Relaxed structures: Pnma BaH2(001) on P63mc CdS(10-10)

1 cell of BaH2(001) on 1 of CdS(10-10), with [010] along [1-210]; the film is strained by +0.5% and +0.2% in the plane and −0.2% along its normal. The learned potential PET-MAD placed the film on the substrate, for up to three pairs of terminations. DFT then relaxed up to 6 Å on each side of the interface, with the rest of the substrate held and the rest of the film rigid, and the same atoms of each slab alone.

The interface (10 Ba, 12 Cd, 20 H and 12 S atoms), relaxed in r2SCAN+rVV10:
54
Lattice="4.1492 0 0 0 6.7608 0 0 0 53.76" pbc="T T F"
S 2.075 4.019 7.452
Cd 2.078 6.305 8.204
Cd 0 3.365 8.693
S 0.002 0.775 8.841
S 0 4.176 11.158
Cd 0 6.713 11.26
S 2.075 0.842 12.384
Cd 2.075 3.383 12.384
Cd 2.075 0.003 14.78
S 2.075 4.223 14.78
S 0 0.842 15.978
Cd 0 3.383 15.978
Cd 0 0.003 18.373
S 0 4.223 18.373
S 2.075 0.842 19.571
Cd 2.075 3.383 19.571
Cd 2.075 0.003 21.967
S 2.075 4.223 21.967
S 0 0.872 23.102
Cd 0 3.426 23.207
Cd 4.147 6.715 25.41
S 4.148 4.116 25.65
S 2.073 0.579 26.765
Cd 2.073 3.1 26.838
H 2.072 3.921 28.478
Ba 4.147 5.769 28.815
H 4.146 1.574 29.234
H 2.072 6.317 30.23
Ba 2.072 2.165 30.589
H 4.146 4.178 31.108
H 4.145 0.709 32.201
Ba 2.071 5.534 32.714
H 2.07 2.922 33.063
H 4.146 4.887 34.155
Ba 4.144 2.295 34.497
H 2.072 0.322 35.028
H 2.072 3.702 36.092
Ba 4.144 5.675 36.622
H 4.146 1.507 36.965
H 2.069 6.326 38.058
Ba 2.072 2.158 38.402
H 4.144 4.13 38.934
H 4.144 0.75 40
Ba 2.071 5.538 40.532
H 2.069 2.944 40.875
H 4.146 4.903 41.95
Ba 4.145 2.297 42.284
H 2.07 0.343 42.811
H 2.068 3.683 43.852
Ba 4.147 5.66 44.461
H 4.146 1.483 44.748
H 2.071 6.448 45.905
Ba 2.075 2.251 46.102
H 0.009 3.726 46.353

The strained slab of Pnma BaH2(001) alone (10 Ba and 20 H atoms), relaxed in r2SCAN+rVV10:
30
Lattice="4.1492 0 0 0 6.7608 0 0 0 30.72" pbc="T T F"
H 2.069 4.051 6.505
Ba 4.144 5.537 6.816
H 4.143 1.356 6.932
H 2.069 6.303 8.133
Ba 2.068 2.142 8.4
H 4.142 4.108 9.047
H 4.142 0.686 10.026
Ba 2.067 5.505 10.598
H 2.066 2.882 10.905
H 4.142 4.855 12.005
Ba 4.14 2.263 12.348
H 2.068 0.29 12.878
H 2.068 3.671 13.943
Ba 4.141 5.643 14.473
H 4.142 1.476 14.816
H 2.066 6.294 15.909
Ba 2.068 2.126 16.253
H 4.14 4.098 16.785
H 4.14 0.718 17.851
Ba 2.067 5.506 18.383
H 2.066 2.913 18.726
H 4.142 4.872 19.801
Ba 4.141 2.265 20.135
H 2.066 0.311 20.661
H 2.064 3.651 21.703
Ba 4.144 5.628 22.312
H 4.143 1.451 22.599
H 2.067 6.416 23.756
Ba 2.072 2.219 23.953
H 0.005 3.694 24.204
